Relaxed structures: YNi3AuB

In YNi3AuB, one B atom in 6 was replaced by C, Ga or Se. All runs used one cell of 36 atoms, in which the atoms and the lattice relaxed.

YNi3AuB (P-31m), relaxed in r2SCAN:
{"group": "P-31m", "cell": {"a": 5.12, "c": 7.125}, "sites": [["Au", "2c", "1/3", "2/3", 0], ["B", "2d", "1/3", "2/3", 0.5], ["Ni", "6k", 0, 0.4999, 0.3103], ["Y", "1a", 0, 0, 0], ["Y", "1b", 0, 0, 0.5]]}

YNi3AuB (started in P-31m), relaxed in PBEsol:
{"group": "P6/mmm", "cell": {"a": 5.086, "c": 7.093}, "sites": [["Au", "2c", "1/3", "2/3", 0], ["B", "2d", "1/3", "2/3", 0.5], ["Ni", "6i", 0, 0.5, 0.3092], ["Y", "1a", 0, 0, 0], ["Y", "1b", 0, 0, 0.5]]}

YNi3AuB (P-31m), relaxed in r2SCAN+rVV10:
{"group": "P-31m", "cell": {"a": 5.101, "c": 7.1}, "sites": [["Au", "2c", "1/3", "2/3", 0], ["B", "2d", "1/3", "2/3", 0.5], ["Ni", "6k", 0, 0.4999, 0.3095], ["Y", "1a", 0, 0, 0], ["Y", "1b", 0, 0, 0.5]]}

YNi3AuB (P-31m), relaxed in HSE06:
{"group": "P-31m", "cell": {"a": 5.121, "c": 7.134}, "sites": [["Au", "2c", "1/3", "2/3", 0], ["B", "2d", "1/3", "2/3", 0.5], ["Ni", "6k", 0, 0.4999, 0.3129], ["Y", "1a", 0, 0, 0], ["Y", "1b", 0, 0, 0.5]]}

YNi3AuB (P-31m), relaxed in HSE03:
{"group": "P-31m", "cell": {"a": 5.124, "c": 7.137}, "sites": [["Au", "2c", "1/3", "2/3", 0], ["B", "2d", "1/3", "2/3", 0.5], ["Ni", "6k", 0, 0.4999, 0.3127], ["Y", "1a", 0, 0, 0], ["Y", "1b", 0, 0, 0.5]]}

C substituting for B in YNi3AuB (P-31m), 1 in 6, relaxed in r2SCAN:
{"group": "R32", "cell": {"a": 8.876, "c": 21.286}, "sites": [["Au", "3b", 0, 0, 0.5], ["Au", "6c", 0, 0, 0.1656], ["Au", "9e", 0, 0.3352, 0.5], ["B", "6c", 0, 0, 0.3334], ["B", "9d", 0, 0.3361, 0], ["C", "3a", 0, 0, 0], ["Ni", "18f", 0.0001, 0.1664, 0.2698], ["Ni", "18f", 0.0002, 0.1649, 0.0609], ["Ni", "18f", 0.0003, 0.1668, 0.3969], ["Y", "9d", 0, 0.6639, 0], ["Y", "9e", 0, 0.6675, 0.5]]}

C substituting for B in YNi3AuB (P-31m), 1 in 6, relaxed in PBEsol:
{"group": "R32", "cell": {"a": 8.821, "c": 21.172}, "sites": [["Au", "3b", 0, 0, 0.5], ["Au", "6c", 0, 0, 0.1655], ["Au", "9e", 0, 0.3354, 0.5], ["B", "6c", 0, 0, 0.3334], ["B", "9d", 0, 0.3366, 0], ["C", "3a", 0, 0, 0], ["Ni", "18f", 0, 0.1663, 0.2695], ["Ni", "18f", 0.0001, 0.1649, 0.061], ["Ni", "18f", 0.0002, 0.1667, 0.3973], ["Y", "9d", 0, 0.664, 0], ["Y", "9e", 0, 0.6676, 0.5]]}

C substituting for B in YNi3AuB (P-31m), 1 in 6, relaxed in HSE06:
{"group": "R32", "cell": {"a": 8.873, "c": 21.329}, "sites": [["Au", "3b", 0, 0, 0.5], ["Au", "6c", 0, 0, 0.1656], ["Au", "9e", 0, 0.3352, 0.5], ["B", "6c", 0, 0, 0.3334], ["B", "9d", 0, 0.3353, 0], ["C", "3a", 0, 0, 0], ["Ni", "18f", 0.0002, 0.1648, 0.0601], ["Ni", "18f", 0.0012, 0.1669, 0.2706], ["Ni", "18f", 0.0014, 0.1673, 0.3961], ["Y", "9d", 0, 0.665, 0], ["Y", "9e", 0, 0.6676, 0.5]]}

C substituting for B in YNi3AuB (P-31m), 1 in 6, relaxed in HSE03:
{"group": "R32", "cell": {"a": 8.88, "c": 21.336}, "sites": [["Au", "3b", 0, 0, 0.5], ["Au", "6c", 0, 0, 0.1656], ["Au", "9e", 0, 0.3353, 0.5], ["B", "6c", 0, 0, 0.3334], ["B", "9d", 0, 0.3354, 0], ["C", "3a", 0, 0, 0], ["Ni", "18f", 0.0002, 0.1647, 0.0602], ["Ni", "18f", 0.0009, 0.1668, 0.2706], ["Ni", "18f", 0.0011, 0.1672, 0.3961], ["Y", "9d", 0, 0.6648, 0], ["Y", "9e", 0, 0.6676, 0.5]]}

Ga substituting for B in YNi3AuB (P-31m), 1 in 6, relaxed in r2SCAN:
{"group": "R32", "cell": {"a": 8.899, "c": 21.803}, "sites": [["Au", "3b", 0, 0, 0.5], ["Au", "6c", 0, 0, 0.1703], ["Au", "9e", 0, 0.324, 0.5], ["B", "6c", 0, 0, 0.333], ["B", "9d", 0, 0.3256, 0], ["Ga", "3a", 0, 0, 0], ["Ni", "18f", 0.0003, 0.1675, 0.2712], ["Ni", "18f", 0.0004, 0.1663, 0.6047], ["Ni", "18f", 0.0009, 0.1788, 0.0725], ["Y", "9d", 0, 0.6645, 0], ["Y", "9e", 0, 0.6628, 0.5]]}

Ga substituting for B in YNi3AuB (P-31m), 1 in 6, relaxed in PBEsol:
{"group": "R32", "cell": {"a": 8.827, "c": 21.758}, "sites": [["Au", "3a", 0, 0, 0], ["Au", "6c", 0, 0, 0.3291], ["Au", "9d", 0, 0.3236, 0], ["B", "6c", 0, 0, 0.167], ["B", "9e", 0, 0.3229, 0.5], ["Ga", "3b", 0, 0, 0.5], ["Ni", "18f", 0.0003, 0.168, 0.229], ["Ni", "18f", 0.0008, 0.1772, 0.5734], ["Ni", "18f", 0.001, 0.1669, 0.1044], ["Y", "9d", 0, 0.6625, 0], ["Y", "9e", 0, 0.664, 0.5]]}

Ga substituting for B in YNi3AuB (P-31m), 1 in 6, relaxed in HSE06:
{"group": "R32", "cell": {"a": 8.92, "c": 21.775}, "sites": [["Au", "3b", 0, 0, 0.5], ["Au", "6c", 0, 0, 0.1693], ["Au", "9e", 0, 0.3247, 0.5], ["B", "6c", 0, 0, 0.3329], ["B", "9d", 0, 0.3298, 0], ["Ga", "3a", 0, 0, 0], ["Ni", "18f", 0.0006, 0.1658, 0.3944], ["Ni", "18f", 0.001, 0.1809, 0.0709], ["Ni", "18f", 0.0014, 0.1672, 0.2717], ["Y", "9d", 0, 0.6639, 0], ["Y", "9e", 0, 0.6631, 0.5]]}

Ga substituting for B in YNi3AuB (P-31m), 1 in 6, relaxed in HSE03:
{"group": "R32", "cell": {"a": 8.926, "c": 21.791}, "sites": [["Au", "3b", 0, 0, 0.5], ["Au", "6c", 0, 0, 0.1694], ["Au", "9e", 0, 0.3245, 0.5], ["B", "6c", 0, 0, 0.3329], ["B", "9d", 0, 0.3292, 0], ["Ga", "3a", 0, 0, 0], ["Ni", "18f", 0.0006, 0.1658, 0.3944], ["Ni", "18f", 0.001, 0.1807, 0.071], ["Ni", "18f", 0.0013, 0.1672, 0.2717], ["Y", "9d", 0, 0.6639, 0], ["Y", "9e", 0, 0.6629, 0.5]]}

Se substituting for B in YNi3AuB (P-31m), 1 in 6, relaxed in r2SCAN:
{"group": "R32", "cell": {"a": 8.965, "c": 21.61}, "sites": [["Au", "3b", 0, 0, 0.5], ["Au", "6c", 0, 0, 0.1677], ["Au", "9e", 0, 0.3291, 0.5], ["B", "6c", 0, 0, 0.3331], ["B", "9d", 0, 0.342, 0], ["Ni", "18f", 0.0017, 0.1846, 0.069], ["Ni", "18f", 0.0039, 0.1661, 0.3963], ["Ni", "18f", 0.0045, 0.1676, 0.2703], ["Se", "3a", 0, 0, 0], ["Y", "9d", 0, 0.6628, 0], ["Y", "9e", 0, 0.6665, 0.5]]}

Se substituting for B in YNi3AuB (P-31m), 1 in 6, relaxed in PBEsol:
{"group": "R32", "cell": {"a": 8.885, "c": 21.581}, "sites": [["Au", "3a", 0, 0, 0], ["Au", "6c", 0, 0, 0.3317], ["Au", "9d", 0, 0.3285, 0], ["B", "6c", 0, 0, 0.1669], ["B", "9e", 0, 0.3395, 0.5], ["Ni", "18f", 0.0018, 0.1825, 0.5699], ["Ni", "18f", 0.0029, 0.1661, 0.8967], ["Ni", "18f", 0.0035, 0.1675, 0.77], ["Se", "3b", 0, 0, 0.5], ["Y", "9d", 0, 0.6658, 0], ["Y", "9e", 0, 0.6627, 0.5]]}

Se substituting for B in YNi3AuB (P-31m), 1 in 6, relaxed in r2SCAN+rVV10:
{"group": "R32", "cell": {"a": 8.923, "c": 21.562}, "sites": [["Au", "3b", 0, 0, 0.5], ["Au", "6c", 0, 0, 0.1679], ["Au", "9e", 0, 0.3291, 0.5], ["B", "6c", 0, 0, 0.3331], ["B", "9d", 0, 0.3411, 0], ["Ni", "18f", 0.0019, 0.1838, 0.0695], ["Ni", "18f", 0.0035, 0.1661, 0.3966], ["Ni", "18f", 0.0041, 0.1676, 0.2701], ["Se", "3a", 0, 0, 0], ["Y", "9d", 0, 0.663, 0], ["Y", "9e", 0, 0.6665, 0.5]]}

Se substituting for B in YNi3AuB (P-31m), 1 in 6, relaxed in HSE06:
{"group": "R32", "cell": {"a": 8.997, "c": 21.514}, "sites": [["Au", "3a", 0, 0, 0], ["Au", "6c", 0, 0, 0.3331], ["Au", "9d", 0, 0.3302, 0], ["B", "6c", 0, 0, 0.1667], ["B", "9e", 0, 0.3441, 0.5], ["Ni", "18f", 0.0012, 0.1851, 0.567], ["Ni", "18f", 0.0059, 0.1668, 0.8955], ["Ni", "18f", 0.0066, 0.168, 0.771], ["Se", "3b", 0, 0, 0.5], ["Y", "9d", 0, 0.6681, 0], ["Y", "9e", 0, 0.6624, 0.5]]}

Se substituting for B in YNi3AuB (P-31m), 1 in 6, relaxed in HSE03:
{"group": "R32", "cell": {"a": 9.001, "c": 21.535}, "sites": [["Au", "3a", 0, 0, 0], ["Au", "6c", 0, 0, 0.3331], ["Au", "9d", 0, 0.33, 0], ["B", "6c", 0, 0, 0.1667], ["B", "9e", 0, 0.344, 0.5], ["Ni", "18f", 0.0013, 0.1851, 0.5671], ["Ni", "18f", 0.0058, 0.1668, 0.8955], ["Ni", "18f", 0.0064, 0.168, 0.771], ["Se", "3b", 0, 0, 0.5], ["Y", "9d", 0, 0.6678, 0], ["Y", "9e", 0, 0.6624, 0.5]]}
